Relaxed point defects in Ag2O3 (Fdd2)

Each is one defect in a periodic cell, named by the atoms that it adds and removes. Nearby atoms may have rearranged, and its site needn't be the most stable one. Unless it was free, the lattice is the bulk crystal's, which may come from another functional.

One Ag vacancy (Ag63O96, charge -3), relaxed in r2SCAN:
159
Lattice="12.9013 0 -3.6954 -6.4506 10.4945 -5.5431 6.4506 10.4945 5.5431" pbc="T T T"
O 2.172 10.683 -6.919
O 6.444 10.461 -6.785
Ag 9.075 9.253 -6.475
Ag 3.84 11.732 -6.486
O 7.513 8.046 -5.962
O 5.401 12.934 -6.003
O 3.232 7.869 -5.854
O 9.686 13.113 -5.856
Ag 7.069 11.886 -5.593
Ag 5.85 9.103 -5.52
O 4.288 10.323 -5.06
O 8.616 10.667 -5.075
O 10.739 15.564 -5.05
O 10.726 5.068 -5.042
O -4.243 10.566 -5.044
O 6.436 5.251 -4.93
O 0.009 10.485 -4.934
O 6.453 15.744 -4.941
Ag 9.06 4.026 -4.617
Ag 3.823 6.478 -4.597
Ag 2.626 9.269 -4.621
Ag -2.667 11.678 -4.614
Ag 10.279 11.721 -4.617
Ag 9.076 14.513 -4.62
O 11.785 2.469 -4.159
O 7.518 13.296 -4.155
O 5.38 7.692 -4.108
O 1.075 8.046 -4.131
O -1.08 12.926 -4.131
O 11.834 12.945 -4.13
O -3.212 7.854 -4.014
O 9.668 7.878 -4.016
O 3.229 13.119 -4.018
O 9.701 18.385 -4.034
Ag 5.838 3.853 -3.686
Ag 7.042 6.635 -3.677
Ag -0.592 9.095 -3.681
Ag 12.296 9.104 -3.688
Ag 0.588 11.891 -3.693
Ag 5.855 14.346 -3.705
Ag 7.065 17.135 -3.694
Ag 12.322 19.667 -3.731
O 4.275 5.062 -3.193
O 8.6 5.428 -3.197
O -2.151 10.295 -3.194
O 10.73 10.31 -3.204
O 2.164 10.681 -3.213
O 4.293 15.557 -3.214
O 8.635 15.938 -3.214
O 0.024 5.231 -3.064
O 12.907 5.268 -3.103
O 6.449 10.493 -3.077
O 0.005 15.745 -3.087
O 12.89 15.765 -3.093
Ag -2.621 6.47 -2.758
Ag 10.267 6.478 -2.77
Ag 9.067 9.263 -2.764
Ag 3.827 11.729 -2.769
Ag 2.625 14.512 -2.77
Ag 10.306 17.009 -2.769
Ag 9.096 19.789 -2.804
Ag 2.607 4 -2.743
O 5.388 2.443 -2.277
O -1.054 7.679 -2.278
O 11.83 7.695 -2.285
O 7.508 8.049 -2.271
O 5.393 12.939 -2.29
O 1.058 13.304 -2.289
O 13.955 13.314 -2.302
O 11.862 18.242 -2.261
O 7.537 18.556 -2.3
O 9.669 2.633 -2.174
O 1.069 2.791 -2.24
O 13.981 2.863 -2.154
O 3.225 7.873 -2.153
O 9.674 13.122 -2.166
O 3.233 18.351 -2.191
Ag 12.318 3.844 -1.878
Ag 5.871 19.604 -1.854
Ag 7.052 1.393 -1.842
Ag -0.606 3.837 -1.793
Ag 0.606 6.626 -1.828
Ag 13.494 6.639 -1.833
Ag 5.847 9.105 -1.823
Ag 7.052 11.887 -1.835
Ag -0.602 14.358 -1.842
Ag 12.299 14.368 -1.845
Ag 0.611 17.143 -1.837
Ag 13.5 17.156 -1.842
O 10.72 5.054 -1.39
O 4.282 10.321 -1.353
O 8.613 10.674 -1.351
O 10.739 15.577 -1.356
O 2.176 15.924 -1.362
O 15.056 15.929 -1.361
O 4.323 20.81 -1.351
O 2.165 5.421 -1.341
O 15.05 5.436 -1.34
O 12.892 10.492 -1.252
O 6.436 5.246 -1.232
O -0.005 10.497 -1.243
O 6.458 15.738 -1.239
Ag 9.061 4.015 -0.925
Ag 3.824 6.476 -0.901
Ag 2.616 9.267 -0.915
Ag 15.508 9.267 -0.929
Ag 10.276 11.733 -0.914
Ag 9.078 14.516 -0.92
Ag 3.843 16.976 -0.934
Ag 2.664 19.743 -0.892
O 7.5 2.799 -0.429
O 5.387 7.698 -0.411
O 1.06 8.057 -0.426
O 13.948 8.053 -0.424
O 11.84 12.945 -0.443
O 16.084 13.166 -0.365
O 7.52 13.298 -0.426
O 5.407 18.191 -0.449
O 1.067 18.562 -0.437
O 3.234 2.617 -0.293
O 9.675 7.879 -0.311
O 3.227 13.152 -0.336
Ag 5.825 3.85 0.011
Ag 7.048 6.635 0.022
Ag 12.292 9.107 0.007
Ag 0.593 11.892 0.001
Ag 13.507 11.882 -0.004
Ag 5.861 14.355 0.028
Ag 7.06 17.134 0.003
O 4.269 5.059 0.493
O 8.618 5.429 0.492
O 10.735 10.328 0.498
O 2.152 10.688 0.477
O 15.074 10.686 0.464
O 4.298 15.572 0.498
O 8.617 15.919 0.491
O 6.452 10.509 0.654
Ag 10.28 6.48 0.927
Ag 3.82 11.745 0.919
Ag 16.753 11.786 0.881
Ag 2.626 14.527 0.923
Ag 2.592 3.992 0.967
Ag 9.075 9.266 0.95
O 11.845 7.689 1.412
O 7.512 8.054 1.42
O 5.392 12.952 1.436
O 13.95 13.299 1.406
O 3.221 7.866 1.522
O 9.665 13.106 1.548
Ag 5.859 9.12 1.904
Ag 7.042 11.885 1.925
O 4.25 10.324 2.295
O 17.199 10.363 2.313
O 12.914 10.502 2.44
O 8.618 10.665 2.37
Ag 3.824 6.478 2.77
Ag 10.271 11.722 2.803
O 5.386 7.673 3.266
O 6.237 10.325 4.03
